Relaxed structures: P-31m SrSb2O6(10-12) on Ia-3 In2O3(100)

2 cells of SrSb2O6(10-12) on 1 of In2O3(100), with [1-210] along [001]; the film is strained by −4.0% and −4.3% in the plane and +5.2% along its normal. The learned potential PET-MAD placed the film on the substrate, for up to three pairs of terminations. DFT then relaxed up to 6 Å on each side of the interface, with the rest of the substrate held and the rest of the film rigid, and the same atoms of each slab alone.

The interface (64 In, 192 O, 32 Sb and 16 Sr atoms), relaxed in r2SCAN+rVV10:
304
Lattice="10.1503 0 0 0 10.1503 0 0 0 56" pbc="T T F"
O 9.063 6.175 7.365
In 9.81 7.582 8.573
In 8.007 5.124 8.782
In 4.911 7.549 8.891
O 1.586 8.314 9.017
In 2.464 0.05 9.105
O 6.762 7.004 9.125
O 3.758 1.6 9.47
O 9.254 3.575 9.58
O 6.848 0.972 9.664
O 3.711 6.112 9.671
O 8.887 9.05 9.661
O 6.502 4.15 9.854
O 4.015 9.008 9.972
O 1.096 1.173 10.115
O 9.12 6.37 10.244
In 7.719 2.528 10.691
In 5.231 0.528 10.805
In 2.558 7.486 10.919
In 2.567 2.405 11.036
In 5.186 5.231 11.004
In 7.685 7.775 10.968
In 10.044 4.728 11.116
In 10.078 9.917 11.089
O 3.969 3.799 11.907
O 1.167 6.225 11.927
O 6.163 8.992 11.886
O 9.011 1.278 11.979
O 6.661 6.248 12.224
O 1.588 8.976 12.171
O 3.58 1.018 12.286
O 6.303 1.668 12.347
O 1.238 3.496 12.279
O 8.538 3.937 12.35
O 3.912 6.586 12.372
O 8.939 8.676 12.504
In 7.537 0.091 13.149
In 2.576 5.068 13.158
In 4.767 2.494 13.506
In 9.784 2.545 13.505
In 0.34 7.61 13.487
In 5.429 7.638 13.455
In 7.593 5.089 13.822
In 2.547 10.12 13.812
O 1.201 1.568 14.585
O 6.276 3.507 14.585
O 8.949 6.643 14.585
O 3.874 8.582 14.585
O 8.582 1.111 14.675
O 3.507 3.964 14.675
O 1.568 6.186 14.675
O 6.643 9.04 14.675
O 3.964 1.201 15.042
O 9.04 3.874 15.042
O 6.186 6.276 15.042
O 1.111 8.949 15.042
In 0 0.34 16.012
In 2.538 2.538 16.012
In 7.613 2.538 16.012
In 5.075 4.735 16.012
In 0 5.415 16.012
In 2.538 7.613 16.012
In 7.613 7.613 16.012
In 5.075 9.81 16.012
O 6.186 1.201 16.982
O 1.111 3.874 16.982
O 3.964 6.276 16.982
O 9.04 8.949 16.982
O 1.568 1.111 17.349
O 6.643 3.964 17.349
O 8.582 6.186 17.349
O 3.507 9.04 17.349
O 8.949 1.568 17.439
O 3.874 3.507 17.439
O 1.201 6.643 17.439
O 6.276 8.582 17.439
In 7.613 0 18.209
In 2.538 5.075 18.209
In 0.34 2.538 18.549
In 5.415 2.538 18.549
In 4.735 7.613 18.549
In 9.81 7.613 18.549
In 2.538 0 18.89
In 7.613 5.075 18.89
O 3.874 1.568 19.66
O 8.949 3.507 19.66
O 6.276 6.643 19.66
O 1.201 8.582 19.66
O 6.643 1.111 19.75
O 1.568 3.964 19.75
O 3.507 6.186 19.75
O 8.582 9.04 19.75
O 1.111 1.201 20.117
O 6.186 3.874 20.117
O 9.04 6.276 20.117
O 3.964 8.949 20.117
In 5.075 0.34 21.087
In 2.538 2.538 21.087
In 7.613 2.538 21.087
In 0 4.735 21.087
In 5.075 5.415 21.087
In 2.538 7.613 21.087
In 7.613 7.613 21.087
In 0 9.81 21.087
O 9.04 1.201 22.057
O 3.964 3.874 22.057
O 1.111 6.276 22.057
O 6.186 8.949 22.057
O 3.507 1.111 22.424
O 8.582 3.964 22.424
O 6.643 6.186 22.424
O 1.568 9.04 22.424
O 6.276 1.568 22.514
O 1.201 3.507 22.514
O 3.874 6.643 22.514
O 8.949 8.582 22.514
In 7.624 0.02 23.287
In 2.55 5.065 23.27
In 4.769 2.565 23.62
In 9.775 2.558 23.621
In 0.334 7.621 23.62
In 5.415 7.583 23.607
In 2.544 -0.001 23.925
In 7.593 5.055 24.024
O 1.178 1.539 24.571
O 3.878 8.605 24.611
O 8.561 1.16 24.837
O 3.54 3.94 24.761
O 1.564 6.224 24.752
O 6.647 8.987 24.797
O 6.306 3.488 24.864
O 8.936 6.638 24.923
O 4.011 1.229 25.136
O 1.161 8.908 25.128
O 9.017 3.913 25.248
O 6.205 6.258 25.313
In 2.458 2.554 26.002
In 5.121 9.861 25.972
In 0.019 0.268 26.053
In 0.136 5.452 26.087
In 2.584 7.603 26.128
In 7.516 7.665 26.23
In 7.712 2.556 26.346
In 5.088 4.638 26.291
O 3.632 5.967 26.901
O 8.943 8.943 26.918
O 1.156 3.964 26.983
O 1.753 0.876 27.118
O 6.447 0.922 27.097
O 3.987 8.715 27.249
O 3.851 3.258 27.503
O 1.046 6.965 27.618
O 9.134 1.56 27.684
O 6.511 3.676 27.832
O 6.539 8.354 28.111
In 5.198 2.037 28.39
In 2.577 4.96 28.373
In 7.99 9.998 28.422
In 0.871 1.85 28.656
Sb 4.694 8.203 28.98
O 4.764 0.129 29.231
O 4.763 6.354 29.396
O 1.842 3.379 29.477
Sb 0.941 7.603 29.538
O 10.093 9.54 29.454
O 2.809 8.419 29.664
O 9.387 6.803 29.987
O 1.875 6.004 30.11
O 7.148 0.936 30.171
O 2.018 0.893 30.339
Sr 5.684 4.614 30.547
Sr 0.08 4.459 30.574
O 9.71 1.865 30.785
O 4.616 2.221 30.772
O 5.601 8.526 30.896
Sb 5.417 0.314 31.076
Sb 0.495 0.065 31.277
O 0.932 8.355 31.553
O 7.598 3.536 31.672
Sb 8.091 1.613 31.872
Sb 2.89 1.784 31.879
O 2.149 3.585 31.934
O 3.848 0.078 32.181
Sr 8.509 7.619 32.198
Sr 3.27 7.716 32.194
O 8.915 10.011 32.201
O 6.419 0.959 32.651
O 4.508 5.097 32.688
O 1.333 0.949 32.829
O 9.599 5.111 32.76
O 7.044 5.87 33.144
O 2.019 5.975 33.355
O 8.683 2.342 33.636
O 3.678 2.423 33.611
Sb 8.058 4.206 33.561
Sb 2.947 4.252 33.586
O 4.849 7.411 34.21
O 9.859 7.386 34.263
Sb 0.435 5.583 34.42
Sb 5.492 5.586 34.369
O 6.427 3.846 34.55
O 1.359 3.864 34.668
O 2.034 8.818 35.142
O 7.103 8.83 35.141
Sr 0.427 1.744 35.18
Sr 5.502 1.744 35.18
O 3.892 4.807 35.231
O 8.967 4.807 35.231
O 4.549 9.773 35.737
O 9.624 9.773 35.737
Sb 0.438 8.073 35.974
Sb 5.513 8.073 35.974
O 1.096 6.222 36.12
O 6.171 6.222 36.12
O 2.306 1.048 36.658
O 7.381 1.048 36.658
Sb 2.959 9.347 36.808
Sb 8.034 9.347 36.808
O 3.922 7.646 37.042
O 8.997 7.646 37.042
O 4.579 2.463 37.55
O 9.654 2.463 37.55
Sr 2.965 5.528 37.609
Sr 8.04 5.528 37.609
O 1.355 8.592 37.66
O 6.43 8.592 37.66
O 2.011 3.407 38.166
O 7.086 3.407 38.166
Sb 2.976 1.707 38.402
Sb 8.051 1.707 38.402
O 3.634 10.007 38.548
O 8.709 10.007 38.548
O 4.844 4.832 39.087
O 9.919 4.832 39.087
Sb 0.421 2.981 39.236
Sb 5.496 2.981 39.236
O 1.384 1.28 39.47
O 6.459 1.28 39.47
O 2.041 6.247 39.979
O 7.117 6.247 39.979
Sr 0.427 9.312 40.038
Sr 5.502 9.312 40.038
O 3.892 2.226 40.089
O 8.967 2.226 40.089
O 4.549 7.191 40.595
O 9.624 7.191 40.595
Sb 0.438 5.491 40.831
Sb 5.513 5.491 40.831
O 1.096 3.641 40.977
O 6.171 3.641 40.977
O 2.306 8.617 41.515
O 7.381 8.617 41.515
Sb 2.959 6.765 41.665
Sb 8.034 6.765 41.665
O 3.922 5.064 41.899
O 8.997 5.064 41.899
O 4.579 10.031 42.408
O 9.654 10.031 42.408
Sr 2.965 2.946 42.466
Sr 8.04 2.946 42.466
O 1.355 6.01 42.517
O 6.43 6.01 42.517
O 2 0.848 43.001
O 7.076 0.848 43.001
Sb 2.963 9.291 43.242
Sb 8.038 9.291 43.242
O 3.612 7.433 43.412
O 8.687 7.433 43.412
O 4.882 2.326 44.04
O 9.957 2.326 44.04
Sb 0.422 0.461 44.102
Sb 5.497 0.461 44.102
O 1.37 8.888 44.329
O 6.446 8.888 44.329
Sr 0.464 6.689 44.831
Sr 5.539 6.689 44.831
O 3.85 9.904 44.89
O 8.925 9.904 44.89
O 2.071 3.701 44.997
O 7.146 3.701 44.997
O 4.571 4.646 45.661
O 9.647 4.646 45.661
O 1.068 1.018 45.912
O 6.143 1.018 45.912
Sb 0.47 2.93 45.853
Sb 5.545 2.93 45.853
O 2.268 6.119 46.396
O 7.344 6.119 46.396
Sb 2.971 4.246 46.737
Sb 8.046 4.246 46.737
O 4.609 7.936 46.839
O 9.685 7.936 46.839
O 3.93 2.486 46.914
O 9.005 2.486 46.914
Sr 3.11 0.143 47.138
Sr 8.185 0.143 47.138
O 1.405 3.417 47.526
O 6.481 3.417 47.526
Sb 3.285 7.037 47.789
Sb 8.361 7.037 47.789
O 3.678 5.228 48.368
O 8.753 5.228 48.368
O 2.384 8.418 48.626
O 7.459 8.418 48.626

The strained slab of P-31m SrSb2O6(10-12) alone (96 O, 32 Sb and 16 Sr atoms), relaxed in r2SCAN+rVV10:
144
Lattice="10.1503 0 0 0 10.1503 0 0 0 33.6" pbc="T T F"
O 1.006 6.468 6.991
O 6.081 6.468 6.991
O 4.807 9.647 7.268
O 9.882 9.647 7.268
Sb 0.106 7.836 7.84
Sb 5.181 7.836 7.84
O 1.99 1.287 8.112
O 7.066 1.287 8.112
Sr 0.286 4.567 8.477
Sr 5.362 4.567 8.477
O 4.542 2.217 8.715
O 9.617 2.217 8.715
O 3.862 6.935 8.792
O 8.937 6.935 8.792
Sb 0.428 0.467 8.905
Sb 5.504 0.467 8.905
O 1.116 8.742 9.244
O 6.191 8.742 9.244
O 2.328 3.685 9.71
O 7.403 3.685 9.71
Sb 2.929 1.778 9.777
Sb 8.005 1.778 9.777
O 3.902 0.07 9.976
O 8.977 0.07 9.976
O 1.329 1.011 10.634
O 6.404 1.011 10.634
O 4.612 4.964 10.731
O 9.687 4.964 10.731
Sr 2.929 8.173 10.8
Sr 8.004 8.173 10.8
O 2.018 5.966 11.285
O 7.094 5.966 11.285
Sb 2.97 4.25 11.517
Sb 8.045 4.25 11.517
O 3.587 2.39 11.583
O 8.662 2.39 11.583
O 4.866 7.425 12.207
O 9.941 7.425 12.207
Sb 0.431 5.566 12.374
Sb 5.506 5.566 12.374
O 1.394 3.865 12.617
O 6.469 3.865 12.617
O 2.032 8.864 13.113
O 7.107 8.864 13.113
Sr 0.425 1.766 13.158
Sr 5.5 1.766 13.158
O 3.89 4.829 13.209
O 8.965 4.829 13.209
O 4.546 9.794 13.715
O 9.622 9.794 13.715
Sb 0.436 8.094 13.951
Sb 5.511 8.094 13.951
O 1.094 6.244 14.097
O 6.169 6.244 14.097
O 2.304 1.07 14.635
O 7.379 1.07 14.635
Sb 2.956 9.368 14.785
Sb 8.031 9.368 14.785
O 3.919 7.667 15.019
O 8.995 7.667 15.019
O 4.577 2.484 15.528
O 9.652 2.484 15.528
Sr 2.962 5.55 15.586
Sr 8.037 5.55 15.586
O 1.352 8.613 15.637
O 6.427 8.613 15.637
O 2.009 3.428 16.143
O 7.084 3.428 16.143
Sb 2.973 1.728 16.38
Sb 8.048 1.728 16.38
O 3.631 10.028 16.526
O 8.706 10.028 16.526
O 4.841 4.854 17.064
O 9.916 4.854 17.064
Sb 0.419 3.002 17.214
Sb 5.494 3.002 17.214
O 1.382 1.301 17.448
O 6.457 1.301 17.448
O 2.039 6.269 17.956
O 7.114 6.269 17.956
Sr 0.425 9.334 18.015
Sr 5.5 9.334 18.015
O 3.89 2.247 18.066
O 8.965 2.247 18.066
O 4.546 7.213 18.572
O 9.622 7.213 18.572
Sb 0.436 5.513 18.808
Sb 5.511 5.513 18.808
O 1.094 3.662 18.954
O 6.169 3.662 18.954
O 2.304 8.638 19.493
O 7.379 8.638 19.493
Sb 2.956 6.787 19.642
Sb 8.031 6.787 19.642
O 3.919 5.086 19.876
O 8.995 5.086 19.876
Sr 2.962 2.968 20.444
Sr 8.037 2.968 20.444
O 4.577 10.053 20.385
O 9.652 10.053 20.385
O 1.352 6.032 20.495
O 6.427 6.032 20.495
O 1.998 0.87 20.978
O 7.073 0.87 20.978
Sb 2.961 9.312 21.22
Sb 8.036 9.312 21.22
O 3.609 7.455 21.389
O 8.684 7.455 21.389
O 4.879 2.348 22.018
O 9.954 2.348 22.018
Sb 0.42 0.482 22.079
Sb 5.495 0.482 22.079
O 1.368 8.91 22.306
O 6.443 8.91 22.306
Sr 0.462 6.71 22.808
Sr 5.537 6.71 22.808
O 3.847 9.925 22.867
O 8.922 9.925 22.867
O 2.068 3.723 22.974
O 7.144 3.723 22.974
O 4.569 4.668 23.638
O 9.644 4.668 23.638
Sb 0.467 2.952 23.83
Sb 5.543 2.952 23.83
O 1.065 1.04 23.89
O 6.14 1.04 23.89
O 2.266 6.14 24.373
O 7.341 6.14 24.373
Sb 2.968 4.268 24.714
Sb 8.043 4.268 24.714
O 4.607 7.958 24.816
O 9.682 7.958 24.816
O 3.928 2.508 24.892
O 9.003 2.508 24.892
Sr 3.107 0.165 25.116
Sr 8.182 0.165 25.116
O 1.403 3.439 25.504
O 6.478 3.439 25.504
Sb 3.283 7.058 25.766
Sb 8.358 7.058 25.766
O 3.676 5.25 26.345
O 8.751 5.25 26.345
O 2.382 8.439 26.604
O 7.457 8.439 26.604

The interface (64 In, 192 O, 32 Sb and 16 Sr atoms), relaxed in r2SCAN+rVV10:
304
Lattice="10.1503 0 0 0 10.1503 0 0 0 56" pbc="T T F"
O 6.409 3.886 7.039
O 8.836 6.259 7.039
In 5.575 2.577 8.247
In 9.663 7.572 8.248
In 7.619 5.078 8.271
In 2.544 0 8.8
O 3.721 1.761 8.942
O 1.368 8.387 8.939
O 6.556 1.081 9.306
O 8.963 3.626 9.282
O 6.267 6.527 9.279
O 8.681 9.07 9.303
O 1.162 1.143 9.786
O 3.92 9.009 9.792
O 6.185 3.774 9.889
O 9.039 6.376 9.886
In 7.526 7.684 10.549
In 7.704 2.471 10.551
In 5.189 0.315 10.653
In 2.545 2.448 10.703
In 9.93 4.764 10.735
In 5.3 5.39 10.731
In 2.536 7.704 10.704
In 10.041 9.839 10.653
O 3.901 3.886 11.567
O 1.177 6.267 11.569
O 9.044 1.218 11.653
O 6.186 8.935 11.653
O 1.169 3.529 11.906
O 3.909 6.622 11.907
O 3.561 1.08 11.959
O 1.516 9.072 11.958
O 6.309 1.545 12.11
O 8.54 3.906 12.086
O 6.691 6.246 12.084
O 8.921 8.608 12.11
In 2.538 5.075 12.815
In 7.613 0.001 12.869
In 4.769 2.532 13.172
In 9.796 2.534 13.189
In 0.306 7.62 13.173
In 5.43 7.617 13.188
In 2.538 0 13.532
In 7.613 5.076 13.562
O 1.201 1.568 14.291
O 6.276 3.507 14.291
O 8.949 6.643 14.291
O 3.874 8.582 14.291
O 8.582 1.111 14.381
O 3.507 3.964 14.381
O 1.568 6.186 14.381
O 6.643 9.04 14.381
O 3.964 1.201 14.748
O 9.04 3.874 14.748
O 6.186 6.276 14.748
O 1.111 8.949 14.748
In 0 0.34 15.717
In 2.538 2.538 15.717
In 7.613 2.538 15.717
In 5.075 4.735 15.717
In 0 5.415 15.717
In 2.538 7.613 15.717
In 7.613 7.613 15.717
In 5.075 9.81 15.717
O 6.186 1.201 16.687
O 1.111 3.874 16.687
O 3.964 6.276 16.687
O 9.04 8.949 16.687
O 1.568 1.111 17.054
O 8.949 1.568 17.144
O 3.874 3.507 17.144
O 6.643 3.964 17.054
O 8.582 6.186 17.054
O 1.201 6.643 17.144
O 6.276 8.582 17.144
O 3.507 9.04 17.054
In 7.613 0 17.915
In 2.538 5.075 17.915
In 0.34 2.538 18.255
In 5.415 2.538 18.255
In 4.735 7.613 18.255
In 9.81 7.613 18.255
In 2.538 0 18.595
In 7.613 5.075 18.595
O 3.874 1.568 19.366
O 8.949 3.507 19.366
O 6.276 6.643 19.366
O 1.201 8.582 19.366
O 6.643 1.111 19.456
O 1.568 3.964 19.456
O 3.507 6.186 19.456
O 8.582 9.04 19.456
O 1.111 1.201 19.823
O 6.186 3.874 19.823
O 9.04 6.276 19.823
O 3.964 8.949 19.823
In 5.075 0.34 20.793
In 2.538 2.538 20.793
In 7.613 2.538 20.793
In 0 4.735 20.793
In 5.075 5.415 20.793
In 2.538 7.613 20.793
In 7.613 7.613 20.793
In 0 9.81 20.793
O 9.04 1.201 21.762
O 3.964 3.874 21.762
O 1.111 6.276 21.762
O 6.186 8.949 21.762
O 3.507 1.111 22.129
O 8.582 3.964 22.129
O 6.643 6.186 22.129
O 1.568 9.04 22.129
O 6.276 1.568 22.219
O 1.201 3.507 22.219
O 3.874 6.643 22.219
O 8.949 8.582 22.219
In 2.531 5.083 22.939
In 7.603 10.144 22.968
In 4.737 2.531 23.34
In 9.848 2.51 23.335
In 0.328 7.612 23.34
In 5.359 7.64 23.34
In 7.6 5.055 23.695
In 2.542 10.148 23.678
O 3.468 3.941 24.409
O 8.631 1.067 24.474
O 1.222 1.546 24.474
O 1.579 6.216 24.459
O 3.824 8.59 24.486
O 6.577 9.053 24.496
O 6.259 3.521 24.608
O 8.956 6.59 24.597
O 4.002 1.185 24.868
O 8.981 3.852 24.932
O 6.213 6.267 24.92
O 1.059 8.956 24.883
In 4.853 4.868 25.749
In 7.627 2.367 25.804
In 0.197 5.28 25.767
In 7.571 7.719 25.791
In 0.007 0.327 25.91
In 2.65 2.487 25.919
In 5.019 9.799 25.933
In 2.352 7.692 25.985
O 6.346 1.05 26.745
O 1.095 3.68 26.746
O 3.86 6.472 26.675
O 8.93 8.951 26.745
O 3.942 3.639 27.095
O 1.651 0.976 27.204
O 9.009 1.608 27.305
O 1.043 6.472 27.274
O 3.481 9.177 27.278
O 6.223 8.376 27.387
In 7.596 10.041 27.916
In 2.569 5.038 28.029
In 0.463 2.467 28.529
In 4.565 7.485 28.522
Sb 2.722 0.287 28.779
O 4.035 1.567 28.892
O 4.177 5.603 29.232
O 1.427 4.062 29.476
O 2.806 8.681 29.606
O 1.228 0.96 29.833
O 8.961 2.968 29.922
O 8.034 10.051 29.924
Sr 9.649 5.495 29.982
Sr 4.135 3.577 30.626
O 5.129 7.998 30.557
O 0.073 7.961 30.704
Sb 8.075 1.662 30.926
O 7.716 7.046 30.939
O 6.277 1.937 31.108
O 2.559 6.828 31.451
Sb 3.437 8.602 31.52
Sb 8.647 8.747 31.519
O 3.722 0.325 31.585
O 5.491 5.319 31.975
O 9.158 0.527 32.057
Sb 6.097 7.193 32.106
O 0.241 5.443 32.188
O 6.975 8.979 32.436
Sr 1.448 1.156 32.507
Sb 0.959 7.281 32.46
O 1.878 8.958 32.743
O 7.703 3.769 32.944
O 2.53 3.768 32.959
O 4.563 8.014 33.07
Sr 5.57 0.628 33.195
O 9.43 8.017 33.176
O 5.058 2.977 33.458
O 0.031 2.867 33.552
Sb 0.947 4.592 33.834
Sb 6.123 4.623 33.75
O 6.79 6.483 33.839
O 1.531 6.457 34.154
O 2.985 1.443 34.456
O 7.818 1.436 34.539
Sb 8.569 3.238 34.648
Sb 3.528 3.336 34.658
O 4.504 5.035 34.819
O 9.509 4.948 34.907
O 0.049 0.032 35.417
O 5.095 10.117 35.432
O 1.901 4.037 35.503
O 6.976 4.037 35.503
Sr 3.511 7.101 35.452
Sr 8.586 7.101 35.452
O 2.557 9.222 36.009
O 7.632 9.222 36.009
Sb 3.521 0.772 36.245
Sb 8.597 0.772 36.245
O 4.18 2.622 36.392
O 9.255 2.622 36.392
O 0.314 7.796 36.93
O 5.389 7.796 36.93
Sb 0.967 9.648 37.08
Sb 6.042 9.648 37.08
O 1.93 1.199 37.314
O 7.005 1.199 37.314
O 2.587 6.382 37.822
O 7.662 6.382 37.822
O 4.438 0.253 37.932
O 9.513 0.253 37.932
Sr 0.973 3.316 37.881
Sr 6.048 3.316 37.881
O 0.02 5.438 38.438
O 5.095 5.438 38.438
Sb 0.984 7.138 38.674
Sb 6.059 7.138 38.674
O 1.642 8.988 38.821
O 6.717 8.988 38.821
O 2.852 4.012 39.359
O 7.927 4.012 39.359
Sb 3.505 5.864 39.508
Sb 8.58 5.864 39.508
O 4.468 7.565 39.742
O 9.543 7.565 39.742
O 0.05 2.598 40.251
O 5.125 2.598 40.251
Sr 3.511 9.682 40.31
Sr 8.586 9.682 40.31
O 1.901 6.619 40.361
O 6.976 6.619 40.361
O 2.557 1.654 40.867
O 7.632 1.654 40.867
Sb 3.521 3.354 41.103
Sb 8.597 3.354 41.103
O 4.18 5.204 41.249
O 9.255 5.204 41.249
O 0.314 0.228 41.787
O 5.389 0.228 41.787
Sb 0.967 2.08 41.937
Sb 6.042 2.08 41.937
O 1.93 3.781 42.171
O 7.005 3.781 42.171
Sr 0.973 5.898 42.738
Sr 6.048 5.898 42.738
O 2.587 8.964 42.68
O 7.662 8.964 42.68
O 4.438 2.835 42.789
O 9.513 2.835 42.789
O 0.009 7.997 43.273
O 5.084 7.997 43.273
Sb 0.972 9.704 43.514
Sb 6.047 9.704 43.514
O 1.62 1.412 43.684
O 6.695 1.412 43.684
O 2.89 6.519 44.312
O 7.965 6.519 44.312
Sb 3.506 8.384 44.374
Sb 8.581 8.384 44.374
O 4.454 10.107 44.601
O 9.529 10.107 44.601
Sr 3.547 2.156 45.103
Sr 8.623 2.156 45.103
O 1.858 9.091 45.162
O 6.933 9.091 45.162
O 0.079 5.143 45.269
O 5.154 5.143 45.269
O 2.58 4.198 45.933
O 7.655 4.198 45.933
Sb 3.553 5.915 46.125
Sb 8.628 5.915 46.125
O 4.151 7.826 46.184
O 9.226 7.826 46.184
O 0.277 2.726 46.668
O 5.352 2.726 46.668
Sb 0.979 4.598 47.009
Sb 6.054 4.598 47.009
O 2.618 0.908 47.111
O 7.693 0.908 47.111
O 1.938 6.358 47.186
O 7.013 6.358 47.186
Sr 1.118 8.701 47.41
Sr 6.193 8.701 47.41
O 4.489 5.427 47.798
O 9.564 5.427 47.798
Sb 1.294 1.808 48.061
Sb 6.369 1.808 48.061
O 1.686 3.616 48.64
O 6.761 3.616 48.64
O 0.392 0.427 48.898
O 5.467 0.427 48.898
